Relaxed structures from a DFT study of these cases:
- F in place of one Mo atom 1.1 Å below the Si-terminated tetragonal MoSi2(112) surface
- F in place of one Mo atom 3.1 Å below the Si-terminated tetragonal MoSi2(112) surface
- F in place of one Mo atom 5.0 Å below the Si-terminated tetragonal MoSi2(112) surface

They can include metastable forms, forms that only their symmetry keeps from distorting, and reference structures, such as a clean host or a free molecule. Many lattices were held, and may come from another functional. Learned potentials proposed many of the starting structures, and made any amorphous part.

A slab (1 F, 19 Mo and 48 Si atoms), relaxed in rev-vdW-DF2 with the first 20 atoms held:
68
Lattice="9.0932 0 0 -4.5466 9.0856 0 0 0 24" pbc="T T F"
Si 2.273 3.452 5.5
Si 6.82 3.452 5.5
Si -2.273 7.995 5.5
Si 2.273 7.995 5.5
Si 0 2.289 6.172
Si 4.546 2.289 6.172
Si 0 6.832 6.172
Si 4.546 6.832 6.172
Mo 2.273 1.168 6.82
Mo 6.82 1.168 6.82
Mo -2.273 5.711 6.82
Mo 2.273 5.711 6.82
Si 0 0.047 7.468
Si 4.546 0.047 7.468
Si 0 4.59 7.468
Si 4.546 4.59 7.468
Si 2.273 3.426 8.141
Si 6.82 3.426 8.141
Si -2.273 7.969 8.141
Si 2.273 7.969 8.141
Mo 0.004 2.29 8.805
Mo 4.543 2.29 8.808
Mo 0 6.839 8.8
Mo 4.546 6.84 8.8
Si 2.272 1.155 9.399
Si 6.819 1.164 9.405
Si -2.274 5.705 9.421
Si 2.274 5.708 9.4
Si -0.001 0.004 10.114
Si 4.554 0.005 10.107
Si -0.005 4.55 10.096
Si 4.55 4.548 10.095
Mo 2.27 3.417 10.765
Mo 6.817 3.423 10.755
Mo -2.28 7.963 10.763
Mo 2.281 7.974 10.768
Si -0.01 2.279 11.393
Si 4.548 2.284 11.418
Si 0 6.835 11.394
Si 4.55 6.829 11.404
Si 2.294 1.138 12.078
Si 6.807 1.165 12.095
Si 2.254 5.699 12.082
Si -2.275 5.684 12.165
Mo 0.006 4.553 12.703
Mo 4.523 4.557 12.704
Mo -4.533 9.081 12.798
Mo -0.009 9.069 12.76
Si 2.246 3.399 13.32
Si 6.794 3.47 13.328
Si -2.203 7.959 13.255
Si 2.329 7.971 13.328
Si -0.009 2.292 14.004
Si 4.524 2.348 14.126
Si -0.098 6.721 14.137
Si 4.439 6.688 14.07
Mo 2.254 1.145 14.615
Mo 6.757 1.205 14.623
Mo 2.234 5.633 14.643
Si 0.076 4.329 15.34
Si 4.476 0.291 15.441
Si 4.642 4.573 15.367
Si -3.138 7.879 15.425
Si -0.18 0.488 15.542
F -1.041 6.448 15.601
Si 1.73 7.875 15.672
Si 2.593 3.31 15.781
Si 6.885 3.456 15.802

A slab (1 F, 19 Mo and 48 Si atoms), relaxed in rev-vdW-DF2 with the first 20 atoms held:
68
Lattice="9.0932 0 0 -4.5466 9.0856 0 0 0 24" pbc="T T F"
Si 2.273 3.452 5.5
Si 6.82 3.452 5.5
Si -2.273 7.995 5.5
Si 2.273 7.995 5.5
Si 0 2.289 6.172
Si 4.546 2.289 6.172
Si 0 6.832 6.172
Si 4.546 6.832 6.172
Mo 2.273 1.168 6.82
Mo 6.82 1.168 6.82
Mo -2.273 5.711 6.82
Mo 2.273 5.711 6.82
Si 0 0.047 7.468
Si 4.546 0.047 7.468
Si 0 4.59 7.468
Si 4.546 4.59 7.468
Si 2.273 3.426 8.141
Si 6.82 3.426 8.141
Si -2.273 7.969 8.141
Si 2.273 7.969 8.141
Mo 0.004 2.291 8.809
Mo 4.543 2.29 8.806
Mo 0.001 6.839 8.801
Mo 4.546 6.838 8.8
Si 2.274 1.155 9.399
Si 6.82 1.164 9.405
Si -2.273 5.705 9.421
Si 2.272 5.708 9.4
Si 4.548 0.004 10.113
Si 9.085 0.004 10.107
Si -0.003 4.549 10.097
Si 4.551 4.549 10.096
Mo 2.275 3.417 10.764
Mo 6.821 3.422 10.756
Mo -2.267 7.963 10.761
Mo 2.265 7.975 10.77
Si -0.005 2.285 11.419
Si 4.554 2.278 11.396
Si -0.005 6.828 11.405
Si 4.545 6.834 11.395
Si 2.251 1.137 12.078
Si 6.829 1.163 12.095
Si 2.291 5.698 12.083
Si -2.274 5.685 12.168
Mo 0.021 4.556 12.706
Mo 4.537 4.554 12.705
Mo -0.015 9.08 12.795
Mo 4.553 9.067 12.762
Si 2.297 3.396 13.32
Si 6.842 3.464 13.32
Si -2.346 7.961 13.251
Si 2.217 7.971 13.33
Si 4.548 2.294 14.017
Si 0.023 2.346 14.131
Si 0.103 6.69 14.067
Si 4.633 6.721 14.138
Mo 2.289 1.139 14.613
Mo 6.878 1.208 14.623
Mo 2.309 5.633 14.642
Si 4.459 4.328 15.349
Si 0.062 0.282 15.433
Si -0.087 4.563 15.373
Si -1.425 7.869 15.424
Si 4.729 0.465 15.528
F 5.587 6.459 15.599
Si 2.801 7.873 15.679
Si 1.957 3.304 15.784
Si 6.746 3.463 15.791

A slab (1 F, 19 Mo and 48 Si atoms), relaxed in rev-vdW-DF2 with the first 20 atoms held:
68
Lattice="9.0932 0 0 -4.5466 9.0856 0 0 0 24" pbc="T T F"
Si 2.273 3.452 5.5
Si 6.82 3.452 5.5
Si -2.273 7.995 5.5
Si 2.273 7.995 5.5
Si 0 2.289 6.172
Si 4.546 2.289 6.172
Si 0 6.832 6.172
Si 4.546 6.832 6.172
Mo 2.273 1.168 6.82
Mo 6.82 1.168 6.82
Mo -2.273 5.711 6.82
Mo 2.273 5.711 6.82
Si 0 0.047 7.468
Si 4.546 0.047 7.468
Si 0 4.59 7.468
Si 4.546 4.59 7.468
Si 2.273 3.426 8.141
Si 6.82 3.426 8.141
Si -2.273 7.969 8.141
Si 2.273 7.969 8.141
Mo 0.006 2.287 8.806
Mo 4.541 2.289 8.802
Mo 0 6.842 8.799
Mo 4.547 6.843 8.797
Si 2.274 1.153 9.405
Si 6.818 1.16 9.403
Si -2.274 5.708 9.421
Si 2.273 5.711 9.4
Si 0.005 0.002 10.122
Si 4.551 0.005 10.111
Si 4.547 4.548 10.088
Si -0.008 4.552 10.088
Mo 6.815 3.415 10.74
Mo 2.267 3.419 10.761
Mo -2.274 7.957 10.783
Mo 2.278 7.972 10.771
Si -0.01 2.282 11.406
Si 4.551 2.286 11.421
Si 0.006 6.837 11.42
Si 4.555 6.83 11.408
Si 2.278 1.141 12.087
Si 6.828 1.161 12.099
Si -2.277 5.667 12.123
Si 2.254 5.698 12.078
Mo -0.004 4.541 12.681
Mo 4.528 4.557 12.688
Mo 4.537 0.02 12.754
Mo -4.521 9.073 12.805
Si 2.268 3.407 13.305
Si 6.792 3.454 13.301
Si -2.166 7.949 13.306
Si 2.317 7.968 13.333
Si 4.507 2.326 14.135
Si -0.044 2.357 14.051
Si -0.075 6.722 14.139
Si 4.449 6.688 14.057
Mo 2.225 1.179 14.629
Mo 6.769 1.205 14.622
Mo 2.251 5.633 14.629
Si 4.545 4.515 15.303
Si -0.312 4.658 15.307
Si 4.438 0.257 15.458
Si -0.169 0.48 15.536
Si -3.101 7.837 15.474
Si 2.03 3.391 15.75
Si 1.755 7.887 15.689
Si 6.643 3.419 16.01
F 6.688 3.385 17.647

A slab (1 F, 19 Mo and 48 Si atoms), relaxed in rev-vdW-DF2 with the first 20 atoms held:
68
Lattice="9.0932 0 0 -4.5466 9.0856 0 0 0 24" pbc="T T F"
Si 2.273 3.452 5.5
Si 6.82 3.452 5.5
Si -2.273 7.995 5.5
Si 2.273 7.995 5.5
Si 0 2.289 6.172
Si 4.546 2.289 6.172
Si 0 6.832 6.172
Si 4.546 6.832 6.172
Mo 2.273 1.168 6.82
Mo 6.82 1.168 6.82
Mo -2.273 5.711 6.82
Mo 2.273 5.711 6.82
Si 0 0.047 7.468
Si 4.546 0.047 7.468
Si 0 4.59 7.468
Si 4.546 4.59 7.468
Si 2.273 3.426 8.141
Si 6.82 3.426 8.141
Si -2.273 7.969 8.141
Si 2.273 7.969 8.141
Mo 0 2.293 8.792
Mo 4.547 2.302 8.778
Mo 0 6.835 8.809
Mo 4.547 6.829 8.764
Si 2.28 1.16 9.404
Si 6.814 1.161 9.404
Si -2.273 5.698 9.407
Si 2.274 5.698 9.407
Si 4.548 0.035 10.105
Si 0.001 4.542 10.105
Si 4.547 4.532 10.094
Si 0.001 0.015 10.209
Mo -2.262 7.963 10.729
Mo 2.262 7.963 10.728
Mo 2.271 3.418 10.755
Mo 6.823 3.418 10.755
Si 4.548 6.817 11.314
Si 0 2.323 11.422
Si 4.548 2.302 11.44
Si 0 6.839 11.435
Si 2.139 1.083 12.106
Si 6.96 1.082 12.105
Si -2.304 5.715 12.101
Si 2.306 5.716 12.102
Mo 4.548 0.043 12.693
Mo 0 4.549 12.711
Mo 4.547 4.563 12.723
F 4.547 7.938 13.174
Si 2.285 3.405 13.318
Si 6.809 3.406 13.321
Si -2.086 7.952 13.301
Si 2.09 7.954 13.3
Si 4.547 2.249 14.126
Si 0 2.33 14.142
Si 0.001 6.86 14.351
Si 4.546 6.704 14.517
Mo 6.817 1.119 14.649
Mo -2.284 5.666 14.644
Mo 2.287 5.666 14.645
Mo 2.279 1.119 14.651
Si 4.546 0.031 15.339
Si -0.002 0.187 15.309
Si 4.539 4.409 15.345
Si -0.008 4.521 15.315
Si 2.2 3.345 15.841
Si 6.838 3.345 15.846
Si -2.555 7.908 15.755
Si 2.536 7.912 15.757

A slab (1 F, 19 Mo and 48 Si atoms), relaxed in rev-vdW-DF2 with the first 20 atoms held:
68
Lattice="9.0932 0 0 -4.5466 9.0856 0 0 0 24" pbc="T T F"
Si 2.273 3.452 5.5
Si 6.82 3.452 5.5
Si -2.273 7.995 5.5
Si 2.273 7.995 5.5
Si 0 2.289 6.172
Si 4.546 2.289 6.172
Si 0 6.832 6.172
Si 4.546 6.832 6.172
Mo 2.273 1.168 6.82
Mo 6.82 1.168 6.82
Mo -2.273 5.711 6.82
Mo 2.273 5.711 6.82
Si 0 0.047 7.468
Si 4.546 0.047 7.468
Si 0 4.59 7.468
Si 4.546 4.59 7.468
Si 2.273 3.426 8.141
Si 6.82 3.426 8.141
Si -2.273 7.969 8.141
Si 2.273 7.969 8.141
Mo 0 2.294 8.792
Mo 4.547 2.301 8.781
Mo 0 6.834 8.812
Mo 4.547 6.827 8.766
Si 2.277 1.16 9.403
Si 6.817 1.16 9.403
Si -2.274 5.697 9.407
Si 2.274 5.697 9.407
Si 4.548 0.03 10.101
Si 0.001 4.538 10.108
Si 4.547 4.534 10.1
Si 0.001 0.017 10.21
Mo -2.267 7.958 10.732
Mo 2.267 7.958 10.731
Mo 2.279 3.42 10.757
Mo 6.816 3.42 10.757
Si 4.548 6.802 11.3
Si 0 2.316 11.428
Si 4.547 2.307 11.432
Si 0 6.83 11.432
Si 2.151 1.09 12.09
Si 6.942 1.09 12.089
Si -2.293 5.704 12.109
Si 2.295 5.705 12.11
Mo 4.547 0.043 12.681
Mo 0 4.532 12.71
Mo 4.547 4.597 12.753
F 4.545 8.346 13.179
Si 2.28 3.4 13.326
Si 6.813 3.4 13.329
Si -2.066 7.925 13.294
Si 2.069 7.926 13.295
Si 4.547 2.237 14.075
Si 0 2.402 14.237
Si 0.001 6.887 14.394
Mo 2.297 1.116 14.631
Mo 6.798 1.116 14.629
Mo -2.257 5.649 14.661
Mo 2.26 5.649 14.665
Si 4.546 6.547 14.724
Si -0.002 0.036 14.762
Si 4.547 0.041 15.335
Si -0.001 4.556 15.339
Si 4.549 4.309 15.404
Si -2.559 7.934 15.755
Si 2.536 7.939 15.762
Si 2.198 3.307 15.864
Si 6.895 3.308 15.871

A slab (1 F, 19 Mo and 48 Si atoms), relaxed in rev-vdW-DF2 with the first 20 atoms held:
68
Lattice="9.0932 0 0 -4.5466 9.0856 0 0 0 24" pbc="T T F"
Si 2.273 3.452 5.5
Si 6.82 3.452 5.5
Si -2.273 7.995 5.5
Si 2.273 7.995 5.5
Si 0 2.289 6.172
Si 4.546 2.289 6.172
Si 0 6.832 6.172
Si 4.546 6.832 6.172
Mo 2.273 1.168 6.82
Mo 6.82 1.168 6.82
Mo -2.273 5.711 6.82
Mo 2.273 5.711 6.82
Si 0 0.047 7.468
Si 4.546 0.047 7.468
Si 0 4.59 7.468
Si 4.546 4.59 7.468
Si 2.273 3.426 8.141
Si 6.82 3.426 8.141
Si -2.273 7.969 8.141
Si 2.273 7.969 8.141
Mo -0.005 2.29 8.8
Mo 4.552 2.29 8.801
Mo -0.009 6.839 8.77
Mo 4.555 6.84 8.771
Si 2.274 5.674 9.285
Si 2.273 1.149 9.401
Si 6.82 1.179 9.398
Si -2.274 5.708 9.408
Si 0.022 4.589 10.101
Si 4.523 4.589 10.1
Si 0.141 9.041 10.129
Si 4.402 9.04 10.13
Mo 2.273 3.449 10.743
Mo 6.818 3.426 10.743
Mo -2.274 7.99 10.739
F 2.273 6.959 11.278
Si 0.001 2.306 11.433
Si 4.547 2.307 11.433
Si -0.134 6.887 11.431
Si 4.682 6.886 11.432
Si 2.271 1.143 12.058
Si 6.819 1.078 12.051
Si -2.274 5.677 12.092
Si 2.272 5.497 12.207
Mo 0 0.035 12.732
Mo 4.543 0.038 12.73
Mo 0 4.582 12.701
Mo 4.543 4.582 12.704
Si 6.825 3.388 13.297
Si -2.269 7.952 13.318
Si 2.273 3.343 13.379
Si 2.269 8.035 13.449
Si -0.013 2.313 14.222
Si 4.539 2.312 14.221
Si -0.004 6.853 14.224
Si 4.529 6.853 14.209
Mo 2.271 1.11 14.634
Mo -2.277 5.662 14.649
Mo 2.27 5.68 14.646
Mo 6.818 1.169 14.664
Si 4.528 0.014 15.337
Si 9.04 0.019 15.339
Si -0.026 4.564 15.315
Si 4.495 4.569 15.318
Si 6.649 3.363 15.8
Si -2.437 7.879 15.806
Si 2.119 3.347 15.883
Si 2.139 7.905 15.923

A slab (1 F, 19 Mo and 48 Si atoms), relaxed in rev-vdW-DF2 with the first 20 atoms held:
68
Lattice="9.0932 0 0 -4.5466 9.0856 0 0 0 24" pbc="T T F"
Si 2.273 3.452 5.5
Si 6.82 3.452 5.5
Si -2.273 7.995 5.5
Si 2.273 7.995 5.5
Si 0 2.289 6.172
Si 4.546 2.289 6.172
Si 0 6.832 6.172
Si 4.546 6.832 6.172
Mo 2.273 1.168 6.82
Mo 6.82 1.168 6.82
Mo -2.273 5.711 6.82
Mo 2.273 5.711 6.82
Si 0 0.047 7.468
Si 4.546 0.047 7.468
Si 0 4.59 7.468
Si 4.546 4.59 7.468
Si 2.273 3.426 8.141
Si 6.82 3.426 8.141
Si -2.273 7.969 8.141
Si 2.273 7.969 8.141
Mo 0 2.274 8.827
Mo 4.546 2.274 8.829
Mo -0.005 6.836 8.799
Mo 4.552 6.836 8.798
Si 6.819 1.358 9.315
Si 2.272 1.173 9.404
Si -2.272 5.707 9.434
Si 2.274 5.766 9.419
Si 0.005 4.559 10.11
Si 4.541 4.559 10.109
Si -4.405 9.072 10.126
Si -0.144 9.073 10.126
F 2.272 8.976 10.239
Mo 2.272 3.434 10.748
Mo 6.819 3.412 10.78
Mo -2.274 7.951 10.774
Si 0.113 6.901 11.421
Si 4.443 6.899 11.419
Si -0.018 2.279 11.454
Si 4.567 2.278 11.455
Si 2.273 1.145 12.088
Si -2.274 5.702 12.101
Si 2.275 5.659 12.094
Si 6.82 1.221 12.27
Mo 0.002 4.577 12.72
Mo 4.543 4.576 12.72
Mo 0.003 0.024 12.755
Mo 4.539 0.025 12.758
Si 2.276 7.937 13.097
Si 2.274 3.406 13.302
Si -2.272 7.933 13.329
Si 6.824 3.452 13.357
Si 4.535 2.32 14.24
Si -0.026 6.83 14.228
Si 4.525 6.837 14.24
Si -0.015 2.317 14.252
Mo 2.27 1.123 14.633
Mo 2.27 5.638 14.641
Mo 6.816 1.143 14.729
Mo -2.277 5.652 14.681
Si -0.034 4.563 15.338
Si 4.494 4.563 15.338
Si 4.489 0.04 15.374
Si 9.037 0.027 15.368
Si 2.039 7.857 15.636
Si 2.109 3.334 15.791
Si 6.635 3.349 15.833
Si -2.495 7.881 15.804
